Relaxed structures: Zr10Si7

In Zr10Si7, one Si atom in 21 (6-fold site) was replaced by Ga, As or Sn. All runs used one cell of 51 atoms, in which the atoms and the lattice relaxed.

Ga substituting for Si (6-fold site) in Zr10Si7 (P-31m), 1 in 21, relaxed in r2SCAN:
{"group": "R-3m", "cell": {"a": 14.042, "c": 16.994}, "sites": [["Ga", "3a", 0, 0, 0], ["Si", "6c", 0, 0, 0.3333], ["Si", "18h", 0.0739, 0.537, 0.0827], ["Si", "18h", 0.0749, 0.5374, 0.4148], ["Si", "18h", 0.0754, 0.5377, 0.7482], ["Zr", "18f", 0, 0.3341, 0], ["Zr", "18g", 0, 0.3334, 0.5], ["Zr", "18h", 0.088, 0.176, 0.5806], ["Zr", "18h", 0.0882, 0.1763, 0.2477], ["Zr", "18h", 0.0895, 0.179, 0.9124]]}

Ga substituting for Si (6-fold site) in Zr10Si7 (P-31m), 1 in 21, relaxed in PBEsol:
{"group": "R-3m", "cell": {"a": 13.925, "c": 16.808}, "sites": [["Ga", "3a", 0, 0, 0], ["Si", "6c", 0, 0, 0.3334], ["Si", "18h", 0.0744, 0.5372, 0.0821], ["Si", "18h", 0.0754, 0.5377, 0.4139], ["Si", "18h", 0.0758, 0.5379, 0.7477], ["Zr", "18f", 0, 0.3341, 0], ["Zr", "18g", 0, 0.3334, 0.5], ["Zr", "18h", 0.0881, 0.1762, 0.5797], ["Zr", "18h", 0.0882, 0.1764, 0.2469], ["Zr", "18h", 0.0896, 0.1793, 0.9113]]}

Ga substituting for Si (6-fold site) in Zr10Si7 (P-31m), 1 in 21, relaxed in HSE06:
{"group": "R-3m", "cell": {"a": 13.994, "c": 16.935}, "sites": [["Ga", "3a", 0, 0, 0], ["Si", "6c", 0, 0, 0.3331], ["Si", "18h", 0.0735, 0.5368, 0.0826], ["Si", "18h", 0.0746, 0.5373, 0.4145], ["Si", "18h", 0.0749, 0.5375, 0.748], ["Zr", "18f", 0, 0.3341, 0], ["Zr", "18g", 0, 0.3333, 0.5], ["Zr", "18h", 0.0878, 0.1756, 0.5806], ["Zr", "18h", 0.0881, 0.1763, 0.2478], ["Zr", "18h", 0.0897, 0.1794, 0.9126]]}

As substituting for Si (6-fold site) in Zr10Si7 (P-31m), 1 in 21, relaxed in r2SCAN:
{"group": "R-3m", "cell": {"a": 14.037, "c": 17.003}, "sites": [["As", "3a", 0, 0, 0], ["Si", "6c", 0, 0, 0.3334], ["Si", "18h", 0.0728, 0.5364, 0.7499], ["Si", "18h", 0.0736, 0.5368, 0.0819], ["Si", "18h", 0.074, 0.537, 0.4158], ["Zr", "18f", 0, 0.3327, 0], ["Zr", "18g", 0, 0.3332, 0.5], ["Zr", "18h", 0.0878, 0.1756, 0.2469], ["Zr", "18h", 0.0879, 0.1757, 0.5805], ["Zr", "18h", 0.0884, 0.1768, 0.9131]]}

As substituting for Si (6-fold site) in Zr10Si7 (P-31m), 1 in 21, relaxed in PBEsol:
{"group": "R-3m", "cell": {"a": 13.921, "c": 16.816}, "sites": [["As", "3a", 0, 0, 0], ["Si", "6c", 0, 0, 0.3333], ["Si", "18h", 0.0731, 0.5366, 0.7493], ["Si", "18h", 0.074, 0.537, 0.0814], ["Si", "18h", 0.0743, 0.5372, 0.4153], ["Zr", "18f", 0, 0.3327, 0], ["Zr", "18g", 0, 0.3332, 0.5], ["Zr", "18h", 0.0879, 0.1758, 0.2462], ["Zr", "18h", 0.0879, 0.1758, 0.5797], ["Zr", "18h", 0.0884, 0.1768, 0.9126]]}

As substituting for Si (6-fold site) in Zr10Si7 (P-31m), 1 in 21, relaxed in HSE06:
{"group": "R-3m", "cell": {"a": 13.984, "c": 16.947}, "sites": [["As", "3a", 0, 0, 0], ["Si", "6c", 0, 0, 0.3334], ["Si", "18h", 0.0725, 0.5362, 0.7497], ["Si", "18h", 0.0731, 0.5366, 0.0818], ["Si", "18h", 0.0736, 0.5368, 0.4158], ["Zr", "18f", 0, 0.3327, 0], ["Zr", "18g", 0, 0.3332, 0.5], ["Zr", "18h", 0.0877, 0.1754, 0.2469], ["Zr", "18h", 0.0878, 0.1756, 0.5806], ["Zr", "18h", 0.0884, 0.1767, 0.9132]]}

Sn substituting for Si (6-fold site) in Zr10Si7 (P-31m), 1 in 21, relaxed in r2SCAN:
{"group": "R-3m", "cell": {"a": 14.082, "c": 17.043}, "sites": [["Si", "6c", 0, 0, 0.3333], ["Si", "18h", 0.0738, 0.5369, 0.0831], ["Si", "18h", 0.0743, 0.5372, 0.7492], ["Si", "18h", 0.0768, 0.5384, 0.4134], ["Sn", "3a", 0, 0, 0], ["Zr", "18f", 0, 0.3339, 0], ["Zr", "18g", 0, 0.3328, 0.5], ["Zr", "18h", 0.0878, 0.1756, 0.5806], ["Zr", "18h", 0.0882, 0.1763, 0.2481], ["Zr", "18h", 0.0925, 0.185, 0.9088]]}

Sn substituting for Si (6-fold site) in Zr10Si7 (P-31m), 1 in 21, relaxed in PBEsol:
{"group": "R-3m", "cell": {"a": 13.961, "c": 16.858}, "sites": [["Si", "6c", 0, 0, 0.3335], ["Si", "18h", 0.0741, 0.5371, 0.0823], ["Si", "18h", 0.0749, 0.5374, 0.7486], ["Si", "18h", 0.0773, 0.5386, 0.4123], ["Sn", "3a", 0, 0, 0], ["Zr", "18f", 0, 0.3339, 0], ["Zr", "18g", 0, 0.3328, 0.5], ["Zr", "18h", 0.0879, 0.1758, 0.5797], ["Zr", "18h", 0.0882, 0.1764, 0.2474], ["Zr", "18h", 0.0926, 0.1851, 0.9075]]}

Sn substituting for Si (6-fold site) in Zr10Si7 (P-31m), 1 in 21, relaxed in HSE06:
{"group": "R-3m", "cell": {"a": 14.031, "c": 16.984}, "sites": [["Si", "6c", 0, 0, 0.3332], ["Si", "18h", 0.0733, 0.5367, 0.0829], ["Si", "18h", 0.0738, 0.5369, 0.7489], ["Si", "18h", 0.0765, 0.5382, 0.4133], ["Sn", "3a", 0, 0, 0], ["Zr", "18f", 0, 0.3339, 0], ["Zr", "18g", 0, 0.3328, 0.5], ["Zr", "18h", 0.0877, 0.1753, 0.5806], ["Zr", "18h", 0.0881, 0.1762, 0.2481], ["Zr", "18h", 0.0925, 0.185, 0.9092]]}
